Relaxed structures: Hf4CoAg

In Hf4CoAg, one Ag atom in 4 was replaced by Cu, Cd or Au. All runs used one cell of 24 atoms, in which the atoms and the lattice relaxed.

Hf4CoAg (P4/mmm), spin-polarized, relaxed in r2SCAN (our DFT code):
{"group": "P4/mmm", "cell": {"a": 3.182, "c": 11.336}, "sites": [["Ag", "1d", 0.5, 0.5, 0.5], ["Co", "1a", 0, 0, 0], ["Hf", "2g", 0, 0, 0.3248], ["Hf", "2h", 0.5, 0.5, 0.1417]]}

Hf4CoAg (P4/mmm), spin-polarized, relaxed in r2SCAN+rVV10 (our DFT code):
{"group": "P4/mmm", "cell": {"a": 3.17, "c": 11.27}, "sites": [["Ag", "1d", 0.5, 0.5, 0.5], ["Co", "1a", 0, 0, 0], ["Hf", "2g", 0, 0, 0.3252], ["Hf", "2h", 0.5, 0.5, 0.1417]]}

Cu substituting for Ag in Hf4CoAg (P4/mmm), 1 in 4, spin-polarized, relaxed in r2SCAN (our DFT code):
{"group": "I4/mmm", "cell": {"a": 6.358, "c": 22.443}, "sites": [["Ag", "2a", 0, 0, 0], ["Ag", "4c", 0, 0.5, 0], ["Co", "8f", 0.25, 0.25, 0.25], ["Cu", "2b", 0, 0, 0.5], ["Hf", "4e", 0, 0, 0.1777], ["Hf", "4e", 0, 0, 0.321], ["Hf", "8g", 0, 0.5, 0.1783], ["Hf", "16m", 0.247, 0.247, 0.4143]]}

Cu substituting for Ag in Hf4CoAg (P4/mmm), 1 in 4, spin-polarized, relaxed in PBEsol (our DFT code):
{"group": "I4/mmm", "cell": {"a": 6.305, "c": 22.059}, "sites": [["Ag", "2a", 0, 0, 0], ["Ag", "4c", 0, 0.5, 0], ["Co", "8f", 0.25, 0.25, 0.25], ["Cu", "2b", 0, 0, 0.5], ["Hf", "4e", 0, 0, 0.1788], ["Hf", "4e", 0, 0, 0.3196], ["Hf", "8g", 0, 0.5, 0.1796], ["Hf", "16m", 0.2469, 0.2469, 0.4135]]}

Cu substituting for Ag in Hf4CoAg (P4/mmm), 1 in 4, spin-polarized, relaxed in optPBE-vdW (VASP):
{"group": "I4/mmm", "cell": {"a": 6.389, "c": 22.42}, "sites": [["Ag", "2a", 0, 0, 0], ["Ag", "4c", 0, 0.5, 0], ["Co", "8f", 0.25, 0.25, 0.25], ["Cu", "2b", 0, 0, 0.5], ["Hf", "4e", 0, 0, 0.1787], ["Hf", "4e", 0, 0, 0.3198], ["Hf", "8g", 0, 0.5, 0.1794], ["Hf", "16m", 0.2471, 0.2471, 0.4129]]}

Cu substituting for Ag in Hf4CoAg (P4/mmm), 1 in 4, spin-polarized, relaxed in r2SCAN+rVV10 (our DFT code):
{"group": "I4/mmm", "cell": {"a": 6.337, "c": 22.319}, "sites": [["Ag", "2a", 0, 0, 0], ["Ag", "4c", 0, 0.5, 0], ["Co", "8f", 0.25, 0.25, 0.25], ["Cu", "2b", 0, 0, 0.5], ["Hf", "4e", 0, 0, 0.1777], ["Hf", "4e", 0, 0, 0.3209], ["Hf", "8g", 0, 0.5, 0.1784], ["Hf", "16m", 0.247, 0.247, 0.4144]]}

Cd substituting for Ag in Hf4CoAg (P4/mmm), 1 in 4, spin-polarized, relaxed in r2SCAN (our DFT code):
{"group": "I4/mmm", "cell": {"a": 6.361, "c": 22.878}, "sites": [["Ag", "2a", 0, 0, 0], ["Ag", "4c", 0, 0.5, 0], ["Cd", "2b", 0, 0, 0.5], ["Co", "8f", 0.25, 0.25, 0.25], ["Hf", "4e", 0, 0, 0.1802], ["Hf", "4e", 0, 0, 0.3207], ["Hf", "8g", 0, 0.5, 0.1797], ["Hf", "16m", 0.2481, 0.2481, 0.0888]]}

Cd substituting for Ag in Hf4CoAg (P4/mmm), 1 in 4, spin-polarized, relaxed in PBEsol (our DFT code):
{"group": "I4/mmm", "cell": {"a": 6.304, "c": 22.483}, "sites": [["Ag", "2a", 0, 0, 0], ["Ag", "4c", 0, 0.5, 0], ["Cd", "2b", 0, 0, 0.5], ["Co", "8f", 0.25, 0.25, 0.25], ["Hf", "4e", 0, 0, 0.1817], ["Hf", "4e", 0, 0, 0.3196], ["Hf", "8g", 0, 0.5, 0.1811], ["Hf", "16m", 0.2481, 0.2481, 0.0897]]}

Cd substituting for Ag in Hf4CoAg (P4/mmm), 1 in 4, spin-polarized, relaxed in optPBE-vdW (VASP) (doubtful):
{"group": "I4/mmm", "cell": {"a": 6.389, "c": 22.863}, "sites": [["Ag", "2a", 0, 0, 0], ["Ag", "4c", 0, 0.5, 0], ["Cd", "2b", 0, 0, 0.5], ["Co", "8f", 0.25, 0.25, 0.25], ["Hf", "4e", 0, 0, 0.1814], ["Hf", "4e", 0, 0, 0.3197], ["Hf", "8g", 0, 0.5, 0.1808], ["Hf", "16m", 0.2482, 0.2482, 0.0903]]}

Cd substituting for Ag in Hf4CoAg (P4/mmm), 1 in 4, spin-polarized, relaxed in r2SCAN+rVV10 (our DFT code):
{"group": "I4/mmm", "cell": {"a": 6.338, "c": 22.756}, "sites": [["Ag", "2a", 0, 0, 0], ["Ag", "4c", 0, 0.5, 0], ["Cd", "2b", 0, 0, 0.5], ["Co", "8f", 0.25, 0.25, 0.25], ["Hf", "4e", 0, 0, 0.1802], ["Hf", "4e", 0, 0, 0.3208], ["Hf", "8g", 0, 0.5, 0.1797], ["Hf", "16m", 0.2481, 0.2481, 0.0886]]}

Au substituting for Ag in Hf4CoAg (P4/mmm), 1 in 4, spin-polarized, relaxed in r2SCAN (our DFT code):
{"group": "I4/mmm", "cell": {"a": 6.368, "c": 22.592}, "sites": [["Ag", "2a", 0, 0, 0], ["Ag", "4c", 0, 0.5, 0], ["Au", "2b", 0, 0, 0.5], ["Co", "8f", 0.25, 0.25, 0.25], ["Hf", "4e", 0, 0, 0.1788], ["Hf", "4e", 0, 0, 0.3204], ["Hf", "8g", 0, 0.5, 0.1789], ["Hf", "16m", 0.2493, 0.2493, 0.4129]]}

Au substituting for Ag in Hf4CoAg (P4/mmm), 1 in 4, spin-polarized, relaxed in PBEsol (our DFT code):
{"group": "I4/mmm", "cell": {"a": 6.313, "c": 22.2}, "sites": [["Ag", "2a", 0, 0, 0], ["Ag", "4c", 0, 0.5, 0], ["Au", "2b", 0, 0, 0.5], ["Co", "8f", 0.25, 0.25, 0.25], ["Hf", "4e", 0, 0, 0.1803], ["Hf", "4e", 0, 0, 0.3189], ["Hf", "8g", 0, 0.5, 0.1804], ["Hf", "16m", 0.2494, 0.2494, 0.412]]}

Au substituting for Ag in Hf4CoAg (P4/mmm), 1 in 4, spin-polarized, relaxed in optPBE-vdW (VASP) (doubtful):
{"group": "I4/mmm", "cell": {"a": 6.398, "c": 22.578}, "sites": [["Ag", "2a", 0, 0, 0], ["Ag", "4c", 0, 0.5, 0], ["Au", "2b", 0, 0, 0.5], ["Co", "8f", 0.25, 0.25, 0.25], ["Hf", "4e", 0, 0, 0.1798], ["Hf", "4e", 0, 0, 0.3194], ["Hf", "8g", 0, 0.5, 0.1799], ["Hf", "16m", 0.2493, 0.2493, 0.4116]]}

Au substituting for Ag in Hf4CoAg (P4/mmm), 1 in 4, spin-polarized, relaxed in r2SCAN+rVV10 (our DFT code):
{"group": "I4/mmm", "cell": {"a": 6.347, "c": 22.468}, "sites": [["Ag", "2a", 0, 0, 0], ["Ag", "4c", 0, 0.5, 0], ["Au", "2b", 0, 0, 0.5], ["Co", "8f", 0.25, 0.25, 0.25], ["Hf", "4e", 0, 0, 0.1788], ["Hf", "4e", 0, 0, 0.3204], ["Hf", "8g", 0, 0.5, 0.1789], ["Hf", "16m", 0.2493, 0.2493, 0.4131]]}
